Relaxed structures from a DFT study of Si on Au's site at the intrinsic stacking fault on (111) in Au (Fm-3m)

They can include metastable forms, forms that only their symmetry keeps from distorting, and reference structures, such as a clean host or a free molecule. Many lattices were held, and may come from another functional. Learned potentials proposed many of the starting structures, and made any amorphous part.

A periodic cell with the fault and a point defect at one site (131 Au and 1 Si atoms), relaxed in r2SCAN:
132
Lattice="8.7537 -5.054 0 0 10.108 0 0 0 26.2549" pbc="T T T"
Au 5.838 -3.371 2.36
Au 1.459 -0.843 2.359
Au 4.376 -0.842 2.359
Au 7.297 -0.843 2.36
Au -0.001 1.685 2.359
Au 2.919 1.685 2.359
Au 5.834 1.683 2.36
Au 1.459 4.211 2.359
Au 4.374 4.211 2.36
Au 7.295 4.212 2.359
Au -0.001 6.741 2.36
Au 2.919 6.741 2.36
Au 7.296 -4.211 4.746
Au 2.917 -1.684 4.746
Au 5.834 -1.683 4.739
Au 1.459 0.842 4.741
Au 4.376 0.842 4.746
Au 7.295 0.842 4.741
Au 0 3.368 4.746
Au 2.917 3.368 4.746
Au 5.838 3.371 4.739
Au 1.459 5.894 4.739
Au 4.377 5.896 4.741
Au 0.001 8.424 4.746
Au 4.377 -2.528 7.126
Au 7.292 -2.526 7.126
Au 0.002 0.001 7.132
Au 2.916 0.001 7.132
Au 5.837 0 7.126
Au 1.459 2.525 7.132
Au 4.379 2.528 7.126
Au 7.295 2.526 7.126
Au -0.001 5.055 7.126
Au 2.919 5.055 7.126
Au 5.835 5.054 7.126
Au 1.459 7.578 7.126
Au 5.839 -3.37 9.51
Au 1.459 -0.82 9.527
Au 4.377 -0.843 9.506
Au 7.297 -0.845 9.51
Au 0.02 1.673 9.527
Au 2.898 1.673 9.527
Au 5.832 1.684 9.51
Au 1.459 4.212 9.506
Au 4.375 4.209 9.51
Au 7.294 4.211 9.506
Au 0.001 6.742 9.51
Au 2.916 6.742 9.51
Au 7.338 -4.215 11.894
Au 5.839 -1.687 11.899
Au 2.899 -1.646 11.894
Au 4.333 0.839 11.894
Au 7.295 0.842 11.898
Au 0.024 3.333 11.894
Au 2.894 3.333 11.894
Au 5.833 3.367 11.899
Au 1.459 5.9 11.899
Au 4.377 5.896 11.898
Au 0.019 8.462 11.894
Si 1.459 0.842 12.203
Au 4.396 -0.853 14.314
Au 1.459 -0.837 14.29
Au 7.3 -0.842 14.303
Au 0.005 1.682 14.29
Au 2.913 1.682 14.29
Au 5.833 1.68 14.303
Au 8.751 1.689 14.303
Au 1.459 4.234 14.314
Au 4.371 4.212 14.303
Au 7.276 4.201 14.314
Au 2.921 6.743 14.303
Au 5.838 6.734 14.303
Au 7.295 -4.21 16.697
Au 5.839 -1.686 16.702
Au 8.753 -1.686 16.697
Au 1.459 0.842 16.706
Au 4.377 0.844 16.697
Au 7.295 0.842 16.701
Au 2.919 3.368 16.697
Au 5.833 3.368 16.702
Au 1.459 5.899 16.702
Au 4.377 5.896 16.701
Au 0.001 8.423 16.697
Au 2.917 8.423 16.697
Au 4.378 -2.528 19.083
Au 7.296 -2.528 19.083
Au 2.919 -0.001 19.083
Au 5.837 -0.001 19.083
Au 1.459 2.528 19.083
Au 4.376 2.526 19.083
Au 7.294 2.526 19.083
Au 0 5.056 19.083
Au 2.918 5.056 19.083
Au 5.834 5.053 19.083
Au 8.753 5.053 19.083
Au 1.459 7.582 19.083
Au 5.838 -3.371 21.464
Au 1.459 -0.843 21.466
Au 4.377 -0.842 21.462
Au 7.297 -0.843 21.464
Au 0 1.685 21.466
Au 2.918 1.685 21.466
Au 5.834 1.683 21.464
Au 1.459 4.212 21.462
Au 4.374 4.211 21.464
Au 7.295 4.212 21.462
Au -0.001 6.741 21.464
Au 2.919 6.741 21.464
Au 2.919 -1.684 23.849
Au 5.836 -1.685 23.844
Au 1.459 0.842 23.845
Au 4.377 0.841 23.849
Au 7.295 0.842 23.847
Au 0.001 3.37 23.849
Au 2.917 3.37 23.849
Au 5.835 3.369 23.844
Au 8.753 3.37 23.849
Au 1.459 5.897 23.844
Au 4.377 5.896 23.847
Au 7.295 5.895 23.849
Au 4.377 -2.526 26.23
Au 7.294 -2.527 26.229
Au 0.001 0.001 26.23
Au 2.917 0.001 26.23
Au 5.835 -0.001 26.23
Au 1.459 2.526 26.23
Au 4.378 2.527 26.229
Au 7.294 2.528 26.23
Au 0.001 5.054 26.23
Au 2.917 5.054 26.23
Au 5.837 5.053 26.23
Au 1.459 7.58 26.229

A periodic cell with the fault and a point defect at one site (131 Au and 1 Si atoms), relaxed in r2SCAN:
132
Lattice="8.7537 -5.054 0 0 10.108 0 0 0 26.2549" pbc="T T T"
Au 2.918 1.685 2.349
Au 5.836 -3.369 2.356
Au 1.459 -0.843 2.361
Au 4.377 -0.843 2.361
Au 7.292 -0.84 2.354
Au -0.001 1.685 2.361
Au 5.837 1.685 2.361
Au 1.458 4.212 2.361
Au 4.377 4.212 2.361
Au 7.298 4.214 2.354
Au 0 6.739 2.356
Au 2.918 6.735 2.354
Au 7.292 -4.211 4.743
Au 5.836 -1.688 4.743
Au 8.748 -1.681 4.736
Au 1.459 0.843 4.736
Au 4.377 0.843 4.736
Au 7.298 0.843 4.743
Au 2.918 3.369 4.736
Au 5.842 3.373 4.736
Au 1.457 5.898 4.743
Au 4.379 5.898 4.743
Au 0 8.42 4.743
Au 2.918 8.416 4.736
Au 4.376 -2.52 7.13
Au 7.302 -2.53 7.13
Au 2.918 0.022 7.122
Au 5.839 -0.002 7.116
Au 1.478 2.516 7.122
Au 4.358 2.516 7.122
Au 7.288 2.524 7.13
Au 0.006 5.05 7.13
Au 5.83 5.05 7.13
Au 2.918 5.058 7.116
Au 8.75 5.052 7.116
Au 1.46 7.588 7.13
Au 5.836 -3.369 9.505
Au 1.489 -0.799 9.498
Au 4.347 -0.799 9.498
Au 7.291 -0.84 9.504
Au 0.052 1.689 9.498
Au 5.783 1.689 9.498
Au 1.482 4.164 9.498
Au 4.354 4.164 9.498
Au 7.298 4.214 9.504
Au 0 6.739 9.505
Au 2.918 6.735 9.504
Si 2.918 1.685 9.833
Au 7.302 -4.202 11.892
Au 5.824 -1.683 11.892
Au 8.728 -1.67 11.912
Au 1.465 0.846 11.901
Au 4.371 0.846 11.901
Au 7.288 0.852 11.892
Au 2.918 3.363 11.901
Au 5.862 3.384 11.912
Au 1.454 5.886 11.892
Au 4.381 5.886 11.892
Au 0.011 8.425 11.892
Au 2.918 8.393 11.912
Au 5.836 -3.369 14.306
Au 8.752 -3.369 14.308
Au 4.378 -0.844 14.308
Au 7.289 -0.839 14.309
Au 2.918 1.685 14.328
Au 5.838 1.685 14.308
Au 1.458 4.213 14.308
Au 4.378 4.213 14.308
Au 7.301 4.215 14.309
Au 0 6.739 14.306
Au 2.918 6.732 14.309
Au 1.458 9.264 14.308
Au 7.292 -4.211 16.704
Au 5.837 -1.687 16.704
Au 8.753 -1.684 16.697
Au 1.456 0.841 16.705
Au 4.38 0.841 16.705
Au 7.297 0.843 16.704
Au 2.918 3.372 16.705
Au 5.837 3.37 16.697
Au 1.457 5.898 16.704
Au 4.379 5.898 16.704
Au -0.001 8.421 16.704
Au 2.918 8.422 16.697
Au 4.377 -2.524 19.086
Au 7.297 -2.529 19.086
Au -0.001 0 19.083
Au 2.918 -0.002 19.084
Au 5.836 0 19.083
Au 1.457 2.528 19.084
Au 4.378 2.528 19.084
Au 7.292 2.525 19.086
Au 0.003 5.053 19.086
Au 2.918 5.055 19.083
Au 5.833 5.053 19.086
Au 1.458 7.584 19.086
Au 5.836 -3.369 21.468
Au 1.458 -0.841 21.468
Au 4.378 -0.841 21.468
Au 7.296 -0.843 21.464
Au 0.001 1.683 21.468
Au 2.918 1.685 21.462
Au 5.835 1.683 21.468
Au 1.461 4.212 21.468
Au 4.375 4.212 21.468
Au 7.294 4.211 21.464
Au 0 6.739 21.468
Au 2.918 6.74 21.464
Au 7.296 -4.212 23.849
Au 5.836 -1.684 23.849
Au 8.752 -1.684 23.846
Au 1.461 0.844 23.849
Au 4.375 0.844 23.849
Au 7.294 0.842 23.849
Au 2.918 3.367 23.849
Au 5.837 3.37 23.846
Au 1.46 5.896 23.849
Au 4.376 5.896 23.849
Au 0 8.424 23.849
Au 2.918 8.422 23.846
Au 4.377 -2.526 26.231
Au 7.296 -2.527 26.231
Au 0.002 0.001 26.229
Au 2.918 -0.002 26.231
Au 5.834 0.001 26.229
Au 1.457 2.528 26.231
Au 4.379 2.528 26.231
Au 7.294 2.527 26.231
Au 0.001 5.053 26.231
Au 2.918 5.052 26.229
Au 5.835 5.053 26.231
Au 1.459 7.582 26.231

A periodic cell with the fault and a point defect at one site (131 Au and 1 Si atoms), relaxed in r2SCAN:
132
Lattice="8.7537 -5.054 0 0 10.108 0 0 0 26.2549" pbc="T T T"
Au 5.831 -3.366 2.359
Au 1.457 -0.841 2.362
Au 4.379 -0.84 2.36
Au 7.292 -0.842 2.36
Au 0 1.683 2.362
Au 2.923 1.688 2.359
Au 5.837 1.682 2.36
Au 1.462 4.212 2.36
Au 4.375 4.214 2.36
Au 7.297 4.213 2.362
Au 0 6.733 2.359
Au 2.917 6.736 2.36
Au 2.922 -1.687 4.733
Au 5.841 -1.689 4.747
Au 4.371 0.839 4.747
Au 7.295 0.849 4.747
Au 0 3.375 4.733
Au 2.912 3.365 4.747
Au 5.831 3.367 4.733
Au 1.458 5.903 4.747
Au 4.383 5.893 4.747
Au 7.315 -4.223 4.751
Au 1.439 0.831 4.751
Au 0 8.446 4.751
Au 7.314 -2.567 7.115
Au 4.374 -2.525 7.121
Au 2.874 0.003 7.115
Au 5.836 0 7.123
Au 1.44 2.487 7.115
Au 4.38 2.529 7.121
Au 7.32 2.564 7.115
Au 0 5.051 7.121
Au 2.918 5.054 7.123
Au 5.88 5.057 7.115
Au 1.434 7.618 7.115
Si 0 0 7.411
Au 5.816 -3.358 9.519
Au 1.454 -0.839 9.496
Au 4.372 -0.835 9.5
Au 7.291 -0.85 9.5
Au 0 1.679 9.496
Au 2.938 1.696 9.519
Au 5.844 1.685 9.5
Au 1.463 4.204 9.5
Au 4.381 4.219 9.5
Au 7.3 4.215 9.496
Au 0 6.716 9.519
Au 2.91 6.739 9.5
Au 7.295 -4.212 11.904
Au 2.917 -1.684 11.893
Au 5.837 -1.683 11.903
Au 1.459 0.842 11.904
Au 4.378 0.84 11.903
Au 7.292 0.843 11.903
Au 0 3.368 11.893
Au 2.916 3.371 11.903
Au 5.837 3.37 11.893
Au 1.462 5.897 11.903
Au 4.376 5.894 11.903
Au 0 8.424 11.904
Au 5.834 -3.368 14.309
Au 1.459 -0.842 14.308
Au 4.377 -0.842 14.305
Au 7.295 -0.843 14.305
Au 0 1.684 14.308
Au 2.92 1.686 14.309
Au 5.836 1.685 14.305
Au 1.459 4.211 14.305
Au 4.377 4.212 14.305
Au 7.295 4.212 14.308
Au 0 6.737 14.309
Au 2.918 6.739 14.305
Au 7.294 -4.211 16.703
Au 2.918 -1.685 16.695
Au 5.839 -1.685 16.699
Au 1.459 0.843 16.703
Au 4.375 0.84 16.699
Au 7.294 0.845 16.699
Au 0 3.37 16.695
Au 2.915 3.369 16.699
Au 5.835 3.369 16.695
Au 1.46 5.899 16.699
Au 4.379 5.894 16.699
Au 0 8.423 16.703
Au 4.378 -2.528 19.079
Au 7.296 -2.526 19.085
Au 0 0 19.083
Au 2.918 -0.002 19.085
Au 5.836 0 19.081
Au 1.457 2.528 19.085
Au 4.376 2.526 19.079
Au 7.293 2.528 19.085
Au 0 5.055 19.079
Au 2.918 5.054 19.081
Au 5.836 5.052 19.085
Au 1.461 7.582 19.085
Au 5.835 -3.369 21.466
Au 1.458 -0.841 21.468
Au 4.377 -0.843 21.466
Au 7.295 -0.842 21.466
Au 0 1.683 21.468
Au 2.919 1.685 21.466
Au 5.835 1.685 21.466
Au 1.459 4.212 21.466
Au 4.376 4.211 21.466
Au 7.296 4.212 21.468
Au 0 6.738 21.466
Au 2.919 6.739 21.466
Au 2.916 -1.684 23.847
Au 0 3.368 23.847
Au 5.837 3.37 23.847
Au 7.293 -4.211 23.852
Au 5.837 -1.686 23.851
Au 1.461 0.843 23.852
Au 4.375 0.841 23.851
Au 7.295 0.844 23.851
Au 2.916 3.368 23.851
Au 1.459 5.898 23.851
Au 4.379 5.895 23.851
Au 0 8.421 23.852
Au 4.374 -2.525 26.228
Au 7.295 -2.527 26.236
Au 0 0 26.228
Au 2.917 0 26.236
Au 5.836 0 26.229
Au 1.459 2.527 26.236
Au 4.38 2.529 26.228
Au 7.295 2.527 26.236
Au 0 5.051 26.228
Au 2.918 5.054 26.229
Au 5.836 5.054 26.236
Au 1.459 7.581 26.236

A periodic cell with the fault and a point defect at one site (131 Au and 1 Si atoms), relaxed in r2SCAN:
132
Lattice="8.7537 -5.054 0 0 10.108 0 0 0 26.2549" pbc="T T T"
Au 2.918 0.022 0.006
Au 1.478 2.516 0.006
Au 4.358 2.516 0.006
Au 5.836 -3.369 2.361
Au 1.477 -0.811 2.361
Au 4.359 -0.811 2.361
Au 7.295 -0.842 2.361
Au 0.036 1.685 2.361
Si 2.918 1.685 2.362
Au 5.8 1.685 2.361
Au 1.477 4.181 2.361
Au 4.359 4.181 2.361
Au 7.295 4.212 2.361
Au 0 6.739 2.361
Au 2.918 6.739 2.361
Au 7.3 -4.208 4.742
Au 5.83 -1.682 4.742
Au 7.289 0.846 4.742
Au 1.478 0.853 4.716
Au 4.358 0.853 4.716
Au 2.918 3.347 4.716
Au 1.458 5.889 4.742
Au 4.377 5.889 4.742
Au 0.006 8.426 4.742
Au 8.743 -1.679 4.751
Au 5.846 3.375 4.751
Au 2.918 8.411 4.751
Au 7.293 -2.527 7.128
Au 0.004 0.002 7.122
Au 2.918 0.002 7.122
Au 5.832 0.002 7.122
Au 8.753 0.002 7.128
Au 1.461 2.526 7.122
Au 4.375 2.526 7.122
Au 7.297 2.527 7.128
Au 2.918 5.05 7.122
Au 5.837 5.056 7.128
Au 1.458 7.579 7.128
Au 4.378 7.579 7.128
Au 5.836 -3.369 9.512
Au 1.459 -0.842 9.507
Au 4.377 -0.842 9.507
Au 7.295 -0.843 9.51
Au 0 1.685 9.507
Au 2.918 1.685 9.512
Au 5.836 1.685 9.507
Au 1.459 4.211 9.507
Au 4.377 4.211 9.507
Au 7.294 4.211 9.51
Au 0 6.739 9.512
Au 2.918 6.739 9.51
Au 7.296 -4.211 11.902
Au 2.918 -1.683 11.903
Au 5.835 -1.684 11.902
Au 1.458 0.842 11.902
Au 4.377 0.842 11.902
Au 7.293 0.843 11.902
Au 0.001 3.369 11.903
Au 2.918 3.37 11.902
Au 5.835 3.369 11.903
Au 1.459 5.895 11.902
Au 4.376 5.895 11.902
Au 0.001 8.424 11.902
Au 5.836 -3.369 14.309
Au 1.458 -0.842 14.309
Au 4.378 -0.842 14.309
Au 7.296 -0.843 14.308
Au 0 1.684 14.309
Au 2.918 1.685 14.306
Au 5.836 1.684 14.309
Au 1.46 4.212 14.309
Au 4.376 4.212 14.309
Au 7.294 4.211 14.308
Au 0 6.739 14.309
Au 2.918 6.74 14.308
Au 7.295 -4.212 16.702
Au 2.918 -1.685 16.701
Au 5.836 -1.684 16.702
Au 1.46 0.843 16.702
Au 4.376 0.843 16.702
Au 7.294 0.842 16.702
Au 0 3.37 16.701
Au 2.918 3.368 16.702
Au 5.836 3.37 16.701
Au 1.459 5.896 16.702
Au 4.376 5.896 16.702
Au 0 8.424 16.702
Au 4.376 -2.526 19.086
Au 7.296 -2.527 19.086
Au 0.001 0.001 19.085
Au 2.918 -0.001 19.086
Au 5.835 0.001 19.085
Au 1.458 2.527 19.086
Au 4.378 2.527 19.086
Au 7.294 2.527 19.086
Au 0.001 5.053 19.086
Au 2.918 5.053 19.085
Au 5.835 5.053 19.086
Au 1.459 7.582 19.086
Au 5.836 -3.369 21.465
Au 1.459 -0.842 21.47
Au 4.377 -0.842 21.47
Au 7.294 -0.842 21.467
Au 0 1.685 21.47
Au 2.918 1.685 21.465
Au 5.836 1.685 21.47
Au 1.459 4.212 21.47
Au 4.377 4.212 21.47
Au 7.296 4.212 21.467
Au 0 6.739 21.465
Au 2.918 6.738 21.467
Au 5.837 -1.686 23.849
Au 7.297 0.842 23.849
Au 8.753 3.368 23.849
Au 1.458 5.898 23.849
Au 4.378 5.898 23.849
Au 7.293 5.896 23.849
Au 2.918 -1.68 23.855
Au 1.461 0.843 23.855
Au 4.375 0.843 23.855
Au 0.004 3.367 23.855
Au 2.918 3.367 23.855
Au 5.832 3.367 23.855
Au 4.377 -2.52 26.235
Au 7.3 -2.531 26.235
Au 5.846 -0.006 26.225
Au 7.289 2.523 26.235
Au 8.743 5.048 26.225
Au 0.006 5.051 26.235
Au 2.918 5.066 26.225
Au 5.83 5.051 26.235
Au 1.458 7.588 26.235

A periodic cell with the fault and a point defect at one site (131 Au and 1 Si atoms), relaxed in r2SCAN:
132
Lattice="8.7537 -5.054 0 0 10.108 0 0 0 26.2549" pbc="T T T"
Au 1.439 -0.831 2.331
Au 0 1.661 2.331
Au 7.315 4.223 2.331
Au 5.817 -3.359 2.373
Au 7.292 -0.855 2.357
Au 4.368 -0.834 2.357
Au 2.937 1.695 2.373
Au 5.848 1.688 2.357
Au 1.462 4.199 2.357
Au 4.386 4.22 2.357
Au 0 6.717 2.373
Au 2.906 6.742 2.357
Au 7.296 -4.213 4.736
Au 2.912 -1.681 4.736
Au 5.833 -1.681 4.747
Au 1.457 0.841 4.736
Au 4.381 0.843 4.747
Au 7.293 0.838 4.747
Au 0 3.363 4.736
Au 2.921 3.372 4.747
Au 5.842 3.373 4.736
Au 1.46 5.892 4.747
Au 4.373 5.897 4.747
Au 0 8.425 4.736
Au 4.377 -2.527 7.128
Au 7.295 -2.527 7.122
Au 0 0 7.128
Au 2.917 0 7.122
Au 5.836 0 7.131
Au 1.459 2.527 7.122
Au 4.377 2.527 7.128
Au 7.295 2.528 7.122
Au 0 5.054 7.128
Au 2.918 5.054 7.131
Au 5.836 5.054 7.122
Au 1.459 7.582 7.122
Au 5.837 -3.37 9.509
Au 1.46 -0.843 9.508
Au 4.375 -0.842 9.509
Au 7.295 -0.844 9.509
Au 0 1.686 9.508
Au 2.917 1.684 9.509
Au 5.837 1.686 9.509
Au 1.458 4.21 9.509
Au 4.379 4.212 9.509
Au 7.294 4.211 9.508
Au 0 6.74 9.509
Au 2.917 6.74 9.509
Au 7.296 -4.212 11.902
Au 2.917 -1.684 11.904
Au 5.835 -1.685 11.903
Au 1.458 0.842 11.902
Au 4.377 0.843 11.903
Au 7.295 0.842 11.903
Au 0 3.368 11.904
Au 2.918 3.369 11.903
Au 5.837 3.37 11.904
Au 1.458 5.896 11.903
Au 4.377 5.897 11.903
Au 0 8.424 11.902
Au 5.837 -3.37 14.307
Au 1.458 -0.842 14.31
Au 4.377 -0.843 14.309
Au 7.295 -0.842 14.309
Au 0 1.684 14.31
Au 2.917 1.684 14.307
Au 5.835 1.685 14.309
Au 1.458 4.212 14.309
Au 4.377 4.211 14.309
Au 7.296 4.212 14.31
Au 0 6.74 14.307
Au 2.918 6.739 14.309
Au 7.294 -4.211 16.704
Au 2.917 -1.684 16.703
Au 5.837 -1.686 16.702
Au 1.46 0.843 16.704
Au 4.375 0.842 16.702
Au 7.295 0.844 16.702
Au 0 3.368 16.703
Au 2.917 3.368 16.702
Au 5.837 3.37 16.703
Au 1.458 5.898 16.702
Au 4.379 5.896 16.702
Au 0 8.422 16.704
Au 4.377 -2.527 19.084
Au 7.295 -2.528 19.089
Au 0 0 19.083
Au 2.917 0 19.089
Au 5.836 0 19.08
Au 1.459 2.526 19.089
Au 4.377 2.527 19.084
Au 7.295 2.527 19.089
Au 0 5.054 19.084
Au 2.918 5.054 19.08
Au 5.836 5.054 19.089
Au 1.459 7.581 19.089
Au 5.842 -3.373 21.476
Au 1.457 -0.841 21.475
Au 4.381 -0.843 21.465
Au 7.293 -0.838 21.465
Au 0 1.683 21.475
Au 2.912 1.681 21.476
Au 5.833 1.681 21.465
Au 1.46 4.216 21.465
Au 4.373 4.211 21.465
Au 7.296 4.213 21.475
Au 0 6.745 21.476
Au 2.921 6.735 21.465
Au 2.937 -1.695 23.839
Au 0 3.391 23.839
Au 5.817 3.359 23.839
Au 7.315 -4.223 23.88
Au 5.848 -1.688 23.854
Au 1.439 0.831 23.88
Au 4.368 0.834 23.854
Au 7.292 0.855 23.854
Au 2.906 3.366 23.854
Au 1.462 5.909 23.854
Au 4.386 5.888 23.854
Au 0 8.447 23.88
Au 7.313 -2.559 26.233
Au 4.377 -2.527 26.233
Si 0 0 26.233
Au 2.881 0 26.233
Au 5.836 0 26.233
Au 1.441 2.495 26.233
Au 4.377 2.527 26.233
Au 7.313 2.559 26.233
Au 0 5.054 26.233
Au 2.918 5.054 26.233
Au 5.873 5.054 26.233
Au 1.441 7.613 26.233
